Relaxed structures from a DFT study of the reaction H2* → 2 H* on Mo(110) precovered with 8.9 Cl per nm²

They can include metastable forms and reference structures, such as a clean host or a free molecule. Learned potentials proposed many of the starting structures, and made any amorphous part.

A slab (Cl10Mo64), relaxed in rev-vdW-DF2 with the first 32 atoms held:
74
Lattice="10.9074 0 0 -3.6358 10.2836 0 0 0 22.5" pbc="T T F"
Mo 0 0 6
Mo 2.727 0 6
Mo 5.454 0 6
Mo 8.181 0 6
Mo -0.909 2.571 6
Mo 1.818 2.571 6
Mo 4.545 2.571 6
Mo 7.272 2.571 6
Mo -1.818 5.142 6
Mo 0.909 5.142 6
Mo 3.636 5.142 6
Mo 6.363 5.142 6
Mo -2.727 7.713 6
Mo 0 7.713 6
Mo 2.727 7.713 6
Mo 5.454 7.713 6
Mo 0.909 1.285 8.226
Mo 3.636 1.285 8.226
Mo 6.363 1.285 8.226
Mo 9.089 1.285 8.226
Mo 0 3.856 8.226
Mo 2.727 3.856 8.226
Mo 5.454 3.856 8.226
Mo 8.181 3.856 8.226
Mo -0.909 6.427 8.226
Mo 1.818 6.427 8.226
Mo 4.545 6.427 8.226
Mo 7.272 6.427 8.226
Mo -1.818 8.998 8.226
Mo 0.909 8.998 8.226
Mo 3.636 8.998 8.226
Mo 6.363 8.998 8.226
Mo 4.545 2.57 10.437
Mo 7.275 2.555 10.426
Mo -1.803 5.143 10.428
Mo 6.375 5.133 10.447
Mo -2.725 7.712 10.438
Mo 2.711 7.724 10.416
Mo -0.896 10.275 10.398
Mo 8.186 0.002 10.477
Mo 10.877 0.01 10.503
Mo 1.798 2.596 10.504
Mo 9.984 2.581 10.517
Mo 0.908 5.136 10.477
Mo 3.635 5.132 10.491
Mo 0.018 7.735 10.466
Mo 5.465 7.714 10.492
Mo 1.804 10.26 10.466
Mo 6.392 1.337 12.5
Mo -0.95 6.383 12.497
Mo 0.955 1.251 12.551
Mo 3.601 1.255 12.645
Mo 2.747 3.839 12.622
Mo 8.182 3.847 12.624
Mo 4.49 6.463 12.564
Mo -1.802 9.043 12.646
Mo 6.388 8.982 12.62
Mo 5.485 3.896 12.656
Mo 1.861 6.447 12.673
Mo 7.246 6.374 12.667
Mo 0.906 9.001 12.659
Mo 3.628 8.953 12.671
Mo 9.049 1.318 12.875
Mo -0.054 3.879 12.868
Cl 4.051 2.833 14.543
Cl 7.771 8.088 14.544
Cl 7.444 2.33 14.596
Cl 1.621 4.839 14.597
Cl -1.545 5.06 14.591
Cl 5.622 5.666 14.607
Cl 2.166 8.107 14.62
Cl 5.071 9.704 14.597
Cl -0.4 9.925 14.604
Cl -0.077 1.983 14.659
